Relaxed structures: Fm-3m Cu(111) on Cmcm NbB(010)

15 cells of Cu(111) on 8 of NbB(010), with [13-4] along [101]; the film is strained by +0.4% and +0.3% in the plane and −0.1% along its normal. The learned potential PET-MAD placed the film on the substrate, for up to three pairs of terminations. DFT then relaxed up to 6 Å on each side of the interface, with the rest of the substrate held and the rest of the film rigid, and the same atoms of each slab alone.

The interface (B48Cu90Nb48), relaxed in r2SCAN+rVV10:
186
Lattice="6.3284 6.5845 0 -6.3284 6.5845 0 0 0 38.4" pbc="T T F"
Nb -2.376 3.291 7.38
Nb 0.788 3.291 7.38
Nb -5.54 6.583 7.38
Nb -2.376 6.583 7.38
Nb 0.788 6.583 7.38
Nb 3.952 6.583 7.38
Nb -2.376 9.876 7.38
Nb 0.788 9.876 7.38
B -0.794 1.641 8.116
B -3.958 4.934 8.116
B -0.794 4.934 8.116
B 2.37 4.934 8.116
B -3.958 8.226 8.116
B -0.794 8.226 8.116
B 2.37 8.226 8.116
B -0.794 11.518 8.116
B 0.789 1.645 9.101
B -2.375 4.937 9.101
B 0.789 4.937 9.101
B 3.953 4.937 9.101
B -2.375 8.229 9.101
B 0.789 8.229 9.101
B 3.954 8.229 9.101
B 0.789 11.521 9.101
Nb -0.79 3.29 9.861
Nb 2.374 3.29 9.861
Nb -3.954 6.582 9.861
Nb -0.79 6.582 9.861
Nb 2.374 6.582 9.861
Nb 5.538 6.582 9.861
Nb -0.79 9.874 9.861
Nb 2.374 9.874 9.861
Nb 0.791 1.647 11.677
Nb -2.373 4.939 11.677
Nb 0.791 4.939 11.677
Nb 3.955 4.939 11.677
Nb -2.373 8.231 11.677
Nb 0.791 8.231 11.677
Nb 3.955 8.231 11.677
Nb 0.791 11.524 11.677
B -0.791 3.292 12.432
B 2.373 3.292 12.432
B -3.955 6.584 12.432
B -0.791 6.584 12.432
B 2.373 6.584 12.432
B 5.537 6.584 12.432
B -0.791 9.877 12.432
B 2.373 9.877 12.432
B -2.373 3.292 13.457
B 0.791 3.292 13.457
B -5.537 6.585 13.457
B -2.373 6.585 13.457
B 0.791 6.584 13.457
B 3.955 6.584 13.457
B -2.373 9.877 13.457
B 0.791 9.877 13.457
Nb -0.791 1.648 14.206
Nb -3.952 4.939 14.203
Nb -0.79 4.938 14.214
Nb 2.37 4.939 14.206
Nb -3.955 8.231 14.205
Nb -0.791 8.228 14.206
Nb 2.374 8.23 14.205
Nb -0.791 11.523 14.195
Nb -5.532 6.582 16.039
Nb 3.948 6.582 16.042
Nb -2.381 9.879 16.041
Nb 0.797 9.879 16.038
Nb -2.367 3.295 16.066
Nb 0.788 3.294 16.072
Nb -2.367 6.582 16.066
Nb 0.788 6.583 16.072
B -3.948 4.938 16.827
B 2.366 4.938 16.847
B -0.79 8.263 16.848
B -0.792 11.522 16.777
B -0.79 1.614 16.852
B -0.789 4.939 16.885
B -3.955 8.225 16.852
B 2.374 8.236 16.852
B 3.951 4.937 17.737
B 0.794 11.521 17.725
B 0.792 1.629 17.772
B -2.365 4.939 17.818
B 0.787 4.94 17.836
B -2.374 8.242 17.769
B 0.793 8.248 17.771
B 3.956 8.22 17.77
Nb -0.798 3.254 18.619
Nb 2.415 3.298 18.627
Nb 5.542 6.495 18.622
Nb -3.998 6.554 18.626
Nb -0.8 6.628 18.619
Nb 2.424 6.578 18.628
Nb 2.337 9.905 18.625
Nb -0.787 9.96 18.617
Cu 0.641 4.947 20.33
Cu -2.114 4.943 20.384
Cu 3.188 4.931 20.732
Cu 0.567 0.621 20.835
Cu -4.609 4.931 20.795
Cu 0.569 9.248 20.825
Cu 4.322 7.193 20.865
Cu -2.011 9.259 20.855
Cu -0.701 11.52 20.89
Cu 1.768 2.761 21.021
Cu 1.781 7.136 21.012
Cu -3.212 7.152 20.98
Cu 3.129 9.319 20.986
Cu -0.707 2.825 21.077
Cu -0.709 7.091 21.064
Cu 3.111 3.476 22.931
Cu -3.24 5.625 22.875
Cu -0.714 5.58 22.882
Cu 1.813 5.61 22.874
Cu 4.345 5.672 22.909
Cu -0.711 10.046 22.903
Cu 1.792 10.055 22.92
Cu 0.553 12.265 22.918
Cu -0.715 1.262 22.956
Cu -2.001 3.477 22.997
Cu 0.565 3.474 23.016
Cu -4.506 7.845 22.978
Cu 3.077 7.848 22.986
Cu -1.974 7.861 23.01
Cu 0.546 7.864 23.016
Cu 0.553 1.996 25
Cu -3.261 4.204 24.977
Cu -0.717 4.2 24.999
Cu 1.833 4.203 24.985
Cu -4.504 6.383 24.974
Cu -1.979 6.376 24.962
Cu 0.552 6.374 24.96
Cu 3.078 6.382 24.972
Cu 5.613 6.388 24.978
Cu -3.244 8.597 24.998
Cu -0.714 8.601 25.008
Cu 1.817 8.598 25.001
Cu 4.348 8.585 24.997
Cu -1.97 10.787 24.962
Cu 0.546 10.787 24.961
Cu -0.714 2.757 27.022
Cu 1.818 2.757 27.022
Cu -4.511 4.952 27.022
Cu -1.979 4.952 27.022
Cu 0.552 4.952 27.022
Cu 3.083 4.952 27.022
Cu -5.776 7.147 27.022
Cu -3.245 7.147 27.022
Cu -0.714 7.147 27.022
Cu 1.818 7.147 27.022
Cu 4.349 7.147 27.022
Cu -1.979 9.341 27.022
Cu 0.552 9.341 27.022
Cu 3.083 9.341 27.022
Cu -0.714 11.536 27.022
Cu -0.718 1.289 29.05
Cu -1.984 3.484 29.05
Cu 0.548 3.484 29.05
Cu 3.079 3.484 29.05
Cu -3.249 5.679 29.05
Cu -0.718 5.679 29.05
Cu 1.814 5.679 29.05
Cu 4.345 5.679 29.05
Cu -4.515 7.874 29.05
Cu -1.984 7.874 29.05
Cu 0.548 7.874 29.05
Cu 3.079 7.874 29.05
Cu -0.718 10.069 29.05
Cu 1.814 10.069 29.05
Cu 0.548 12.264 29.05
Cu 0.549 2.024 31.073
Cu -3.248 4.218 31.073
Cu -0.717 4.218 31.073
Cu 1.815 4.218 31.073
Cu -4.514 6.413 31.073
Cu -1.982 6.413 31.073
Cu 0.549 6.413 31.073
Cu 3.08 6.413 31.073
Cu 5.612 6.413 31.073
Cu -3.248 8.608 31.073
Cu -0.717 8.608 31.073
Cu 1.815 8.608 31.073
Cu 4.346 8.608 31.073
Cu -1.982 10.803 31.073
Cu 0.549 10.803 31.073

The strained slab of Fm-3m Cu(111) alone (Cu90), relaxed in r2SCAN+rVV10:
90
Lattice="6.3284 6.5845 0 -6.3284 6.5845 0 0 0 24" pbc="T T F"
Cu -0.707 2.703 6.902
Cu 1.825 2.703 6.902
Cu -4.504 4.898 6.902
Cu -1.972 4.898 6.902
Cu 0.559 4.898 6.902
Cu 3.09 4.898 6.902
Cu -5.77 7.093 6.902
Cu -3.238 7.093 6.902
Cu -0.707 7.093 6.902
Cu 1.825 7.093 6.902
Cu 4.356 7.093 6.902
Cu -1.973 9.288 6.902
Cu 0.559 9.288 6.902
Cu 3.09 9.288 6.902
Cu -0.707 11.483 6.902
Cu -0.707 1.247 8.933
Cu -1.973 3.442 8.933
Cu 0.559 3.442 8.933
Cu 3.09 3.442 8.933
Cu -3.238 5.637 8.933
Cu -0.707 5.637 8.933
Cu 1.824 5.637 8.933
Cu 4.356 5.637 8.933
Cu -4.504 7.832 8.933
Cu -1.973 7.832 8.933
Cu 0.559 7.832 8.933
Cu 3.09 7.832 8.933
Cu -0.707 10.026 8.933
Cu 1.824 10.026 8.933
Cu 0.559 12.221 8.933
Cu 0.559 1.986 10.968
Cu -3.238 4.181 10.968
Cu -0.707 4.181 10.968
Cu 1.824 4.181 10.968
Cu -4.504 6.376 10.968
Cu -1.972 6.376 10.968
Cu 0.559 6.376 10.968
Cu 3.09 6.376 10.968
Cu 5.621 6.376 10.968
Cu -3.238 8.57 10.968
Cu -0.707 8.57 10.968
Cu 1.825 8.57 10.968
Cu 4.356 8.57 10.968
Cu -1.973 10.765 10.968
Cu 0.559 10.765 10.968
Cu -0.706 2.723 13.012
Cu 1.826 2.723 13.012
Cu -4.503 4.918 13.012
Cu -1.971 4.918 13.012
Cu 0.56 4.918 13.012
Cu 3.091 4.918 13.012
Cu -5.768 7.113 13.012
Cu -3.237 7.113 13.012
Cu -0.706 7.113 13.012
Cu 1.826 7.113 13.012
Cu 4.357 7.113 13.012
Cu -1.971 9.307 13.012
Cu 0.56 9.307 13.012
Cu 3.091 9.307 13.012
Cu -0.706 11.502 13.012
Cu -0.71 1.255 15.04
Cu -1.976 3.45 15.04
Cu 0.556 3.45 15.04
Cu 3.087 3.45 15.04
Cu -3.241 5.645 15.04
Cu -0.71 5.645 15.04
Cu 1.822 5.645 15.04
Cu 4.353 5.645 15.04
Cu -4.507 7.84 15.04
Cu -1.975 7.84 15.04
Cu 0.556 7.84 15.04
Cu 3.087 7.84 15.04
Cu -0.71 10.034 15.04
Cu 1.822 10.034 15.04
Cu 0.556 12.229 15.04
Cu 0.557 1.99 17.062
Cu -3.24 4.184 17.062
Cu -0.709 4.184 17.062
Cu 1.823 4.184 17.062
Cu -4.506 6.379 17.062
Cu -1.974 6.379 17.062
Cu 0.557 6.379 17.062
Cu 3.088 6.379 17.062
Cu 5.62 6.379 17.062
Cu -3.24 8.574 17.062
Cu -0.709 8.574 17.062
Cu 1.823 8.574 17.062
Cu 4.354 8.574 17.062
Cu -1.974 10.769 17.062
Cu 0.557 10.769 17.062
